Relaxed structures from a DFT study of Hf on In's site next to interstitial O in In2O3 (Ia-3)

They can include metastable forms, forms that only their symmetry keeps from distorting, and reference structures, such as a clean host or a free molecule. Many lattices were held, and may come from another functional. Learned potentials proposed many of the starting structures, and made any amorphous part.

A supercell with the defect (1 Hf, 31 In and 49 O atoms, charge +1), relaxed in HSE06:
81
Lattice="0 10.157 0 0 0 -10.157 -10.157 0 0" pbc="T T T"
Hf -2.631 2.095 -10.107
In -10.047 5.187 -10.147
In -5.122 10.116 -10.147
O -6.505 1.331 -9.173
O -3.619 3.655 -9.162
O -1.428 8.82 -9.188
O -8.688 6.449 -9.148
O -1.058 1.428 -8.83
O -9.168 3.66 -8.816
O -4.091 6.461 -8.827
O -6.057 8.714 -8.811
O -3.743 0.957 -8.737
O -6.401 4.105 -8.747
O -1.321 6.064 -8.744
O -8.825 9.195 -8.737
In -5.119 2.544 -7.929
In -10.153 7.628 -7.942
In -7.946 5.066 -7.606
In -2.862 5.076 -7.61
In -7.286 10.147 -7.605
In -2.196 10.134 -7.59
In -0.006 2.546 -7.286
In -5.076 7.603 -7.282
O -8.831 0.979 -6.515
O -1.333 4.104 -6.482
O -6.418 6.052 -6.517
O -3.753 9.194 -6.507
O -6.059 1.415 -6.404
O -4.101 3.65 -6.438
O -9.177 6.501 -6.418
O -0.972 8.742 -6.416
O -1.428 1.345 -6.052
O -8.725 3.731 -6.053
O -3.654 6.425 -6.062
O -6.501 8.815 -6.054
In -10.155 0.002 -5.083
In -7.616 2.194 -5.076
In -2.534 2.883 -5.069
In -10.125 5.068 -5.076
In -5.107 5.074 -5.113
In -7.618 7.28 -5.083
In -2.554 7.988 -5.101
In -5.09 10.156 -5.066
O -1.396 6.469 -4.179
O -3.652 1.348 -4.068
O -6.514 3.736 -4.103
O -8.732 8.823 -4.109
O -6.058 6.508 -3.754
O -9.179 1.415 -3.75
O -0.962 3.698 -3.681
O -3.771 4.127 -3.731
O -8.816 6.056 -3.651
O -4.108 8.737 -3.741
O -6.412 0.976 -3.637
O -1.335 9.192 -3.647
In -5.067 2.547 -2.88
In -10.145 7.619 -2.894
In -2.296 5.239 -2.714
In -7.267 5.082 -2.548
In -7.962 10.148 -2.548
In -2.881 10.138 -2.544
In -10.112 2.525 -2.224
In -5.107 7.63 -2.209
O -3.772 6.112 -1.456
O -1.388 1.006 -1.383
O -8.813 4.11 -1.425
O -0.989 6.427 -1.378
O -6.436 9.178 -1.427
O -4.112 1.407 -1.268
O -6.032 3.644 -1.34
O -2.379 3.629 -1.324
O -9.202 8.718 -1.337
O -8.744 1.33 -0.975
O -6.517 6.408 -0.975
O -3.656 8.832 -0.966
O -1.171 3.517 -0.539
In -7.611 2.876 0
In -5.058 5.068 -0.02
In -2.542 7.27 -0.008
In -7.613 7.964 -0.004
In 0 10.146 -0.002

A supercell with the defect (1 Hf, 31 In and 49 O atoms, charge +1), relaxed in PBEsol:
81
Lattice="0 10.157 0 0 0 -10.157 -10.157 0 0" pbc="T T T"
In -10.045 5.193 -10.155
Hf -2.636 2.095 -10.109
In -5.122 10.117 -10.144
O -6.506 1.333 -9.175
O -3.62 3.661 -9.165
O -1.427 8.821 -9.19
O -8.686 6.452 -9.146
O -1.061 1.433 -8.833
O -9.179 3.661 -8.822
O -4.093 6.466 -8.823
O -6.057 8.715 -8.807
O -3.746 0.956 -8.732
O -6.403 4.108 -8.748
O -1.322 6.06 -8.749
O -8.824 9.2 -8.739
In -5.119 2.543 -7.93
In -10.152 7.628 -7.945
In -7.949 5.063 -7.607
In -2.863 5.077 -7.61
In -7.283 10.145 -7.603
In -2.196 10.135 -7.591
In -0.008 2.544 -7.288
In -5.076 7.602 -7.278
O -8.83 0.975 -6.516
O -1.333 4.106 -6.482
O -6.419 6.047 -6.516
O -3.753 9.197 -6.504
O -6.056 1.411 -6.404
O -4.1 3.649 -6.437
O -9.179 6.496 -6.42
O -0.969 8.742 -6.418
O -1.426 1.346 -6.051
O -8.726 3.725 -6.055
O -3.653 6.424 -6.056
O -6.498 8.811 -6.049
In -10.155 0.001 -5.085
In -7.616 2.19 -5.077
In -2.532 2.884 -5.065
In -10.122 5.064 -5.077
In -5.106 5.071 -5.113
In -7.616 7.274 -5.082
In -2.554 7.991 -5.1
In -5.09 10.154 -5.062
O -1.388 6.471 -4.19
O -3.651 1.346 -4.069
O -6.511 3.732 -4.106
O -8.731 8.821 -4.114
O -6.05 6.504 -3.751
O -9.183 1.414 -3.75
O -0.961 3.701 -3.681
O -3.77 4.127 -3.724
O -8.812 6.052 -3.652
O -4.11 8.735 -3.736
O -6.415 0.973 -3.636
O -1.337 9.194 -3.649
In -5.067 2.544 -2.879
In -10.143 7.62 -2.898
In -2.289 5.246 -2.718
In -7.261 5.081 -2.548
In -7.967 10.149 -2.547
In -2.882 10.138 -2.541
In -10.116 2.525 -2.222
In -5.106 7.63 -2.203
O -3.766 6.11 -1.451
O -1.389 1.008 -1.385
O -8.812 4.113 -1.427
O -0.987 6.435 -1.383
O -6.437 9.183 -1.427
O -4.118 1.41 -1.267
O -6.031 3.646 -1.341
O -2.397 3.619 -1.341
O -9.205 8.722 -1.339
O -8.744 1.333 -0.971
O -6.512 6.408 -0.968
O -3.657 8.833 -0.96
O -1.171 3.515 -0.538
In -7.612 2.879 -0.001
In -5.054 5.066 -0.018
In -2.54 7.27 -0.007
In -7.614 7.968 -0.005
In -0.002 10.15 -0.002

A supercell with the defect (1 Hf, 31 In and 49 O atoms, charge +1), relaxed in RPBE:
81
Lattice="0 10.157 0 0 0 -10.157 -10.157 0 0" pbc="T T T"
Hf -2.64 2.091 -10.106
In -5.125 10.114 -10.141
O -6.52 1.327 -9.177
O -3.61 3.664 -9.162
O -1.438 8.826 -9.194
O -8.672 6.449 -9.148
O -1.056 1.439 -8.834
O -9.184 3.654 -8.832
O -4.094 6.475 -8.827
O -6.053 8.701 -8.811
O -3.755 0.95 -8.719
O -6.396 4.113 -8.739
O -1.313 6.054 -8.742
O -8.83 9.205 -8.728
In -5.121 2.541 -7.929
In -10.152 7.628 -7.945
In -7.95 5.062 -7.61
In -2.86 5.077 -7.611
In -7.281 10.143 -7.601
In -2.195 10.134 -7.589
In -0.007 2.544 -7.29
In -5.072 7.601 -7.276
O -8.836 0.971 -6.527
O -1.324 4.111 -6.494
O -6.413 6.043 -6.529
O -3.761 9.202 -6.514
O -6.051 1.419 -6.395
O -4.1 3.636 -6.431
O -9.181 6.507 -6.415
O -0.964 8.732 -6.413
O -8.712 3.728 -6.054
O -1.437 1.341 -6.046
O -3.64 6.417 -6.05
O -6.507 8.815 -6.043
In -10.156 0.003 -5.085
In -7.617 2.186 -5.075
In -2.529 2.886 -5.063
In -10.116 5.061 -5.079
In -5.107 5.067 -5.118
In -7.615 7.272 -5.082
In -2.554 7.995 -5.101
In -5.091 10.153 -5.059
O -1.386 6.473 -4.206
O -3.64 1.341 -4.073
O -6.521 3.735 -4.111
O -8.719 8.829 -4.12
O -9.193 1.428 -3.754
O -6.042 6.513 -3.758
O -0.958 3.698 -3.687
O -3.776 4.133 -3.716
O -4.113 8.723 -3.74
O -6.41 0.969 -3.623
O -8.814 6.048 -3.64
O -1.33 9.201 -3.637
In -5.065 2.544 -2.88
In -10.141 7.623 -2.903
In -2.286 5.256 -2.726
In -7.256 5.079 -2.549
In -2.884 10.136 -2.54
In -7.971 10.152 -2.546
In -10.126 2.526 -2.217
In -5.109 7.63 -2.2
O -3.77 6.106 -1.461
O -1.386 1.003 -1.391
O -2.419 3.613 -1.356
O -8.82 4.117 -1.442
O -0.984 6.447 -1.385
O -6.434 9.187 -1.438
O -4.132 1.412 -1.263
O -6.027 3.634 -1.335
O -9.212 8.711 -1.331
O -8.736 1.329 -0.966
O -6.522 6.401 -0.962
O -3.647 8.837 -0.952
O -1.185 3.527 -0.526
In -7.613 2.88 -0.002
In -5.05 5.064 -0.018
In -10.039 5.202 -0.007
In -2.538 7.269 -0.008
In -7.614 7.971 -0.006
In -0.002 10.152 0.001

A supercell with the defect (1 Hf, 31 In and 49 O atoms, charge +1), relaxed in r2SCAN:
81
Lattice="0 10.157 0 0 0 -10.157 -10.157 0 0" pbc="T T T"
In -10.046 5.191 -10.154
Hf -2.633 2.094 -10.109
In -5.123 10.116 -10.145
O -6.507 1.332 -9.178
O -3.619 3.657 -9.167
O -1.427 8.819 -9.192
O -8.687 6.451 -9.149
O -1.059 1.431 -8.831
O -9.18 3.658 -8.823
O -4.096 6.468 -8.824
O -6.053 8.714 -8.807
O -3.745 0.953 -8.734
O -6.402 4.111 -8.745
O -1.321 6.056 -8.746
O -8.823 9.201 -8.736
In -5.12 2.543 -7.93
In -10.152 7.627 -7.944
In -7.949 5.065 -7.607
In -2.863 5.077 -7.611
In -7.283 10.146 -7.603
In -2.196 10.134 -7.591
In -0.007 2.544 -7.288
In -5.076 7.603 -7.278
O -8.83 0.973 -6.516
O -1.332 4.11 -6.486
O -6.42 6.046 -6.517
O -3.752 9.199 -6.507
O -6.053 1.414 -6.403
O -4.103 3.648 -6.438
O -9.182 6.5 -6.418
O -0.967 8.74 -6.417
O -8.724 3.727 -6.053
O -3.652 6.424 -6.053
O -1.428 1.345 -6.048
O -6.5 8.812 -6.046
In -10.155 0.001 -5.083
In -7.616 2.191 -5.077
In -2.532 2.885 -5.067
In -10.124 5.066 -5.077
In -5.106 5.072 -5.113
In -7.616 7.276 -5.081
In -2.553 7.989 -5.099
In -5.088 10.155 -5.064
O -1.39 6.472 -4.186
O -3.65 1.348 -4.072
O -6.512 3.732 -4.108
O -8.729 8.822 -4.115
O -6.048 6.506 -3.751
O -9.186 1.418 -3.75
O -0.958 3.698 -3.685
O -3.769 4.131 -3.725
O -4.111 8.733 -3.739
O -6.414 0.971 -3.635
O -8.812 6.049 -3.65
O -1.335 9.198 -3.646
In -5.066 2.545 -2.879
In -10.143 7.62 -2.897
In -2.29 5.245 -2.717
In -7.261 5.08 -2.548
In -7.966 10.15 -2.547
In -2.883 10.138 -2.543
In -10.118 2.527 -2.222
In -5.106 7.63 -2.203
O -3.767 6.11 -1.452
O -1.39 1.003 -1.385
O -2.403 3.611 -1.354
O -8.812 4.115 -1.428
O -0.984 6.433 -1.382
O -6.437 9.184 -1.428
O -4.121 1.409 -1.267
O -6.028 3.645 -1.34
O -9.207 8.719 -1.337
O -8.744 1.334 -0.969
O -6.515 6.408 -0.965
O -3.655 8.833 -0.958
O -1.173 3.518 -0.54
In -7.612 2.878 -0.001
In -5.055 5.067 -0.018
In -2.54 7.27 -0.007
In -7.613 7.967 -0.003
In 0 10.15 -0.001
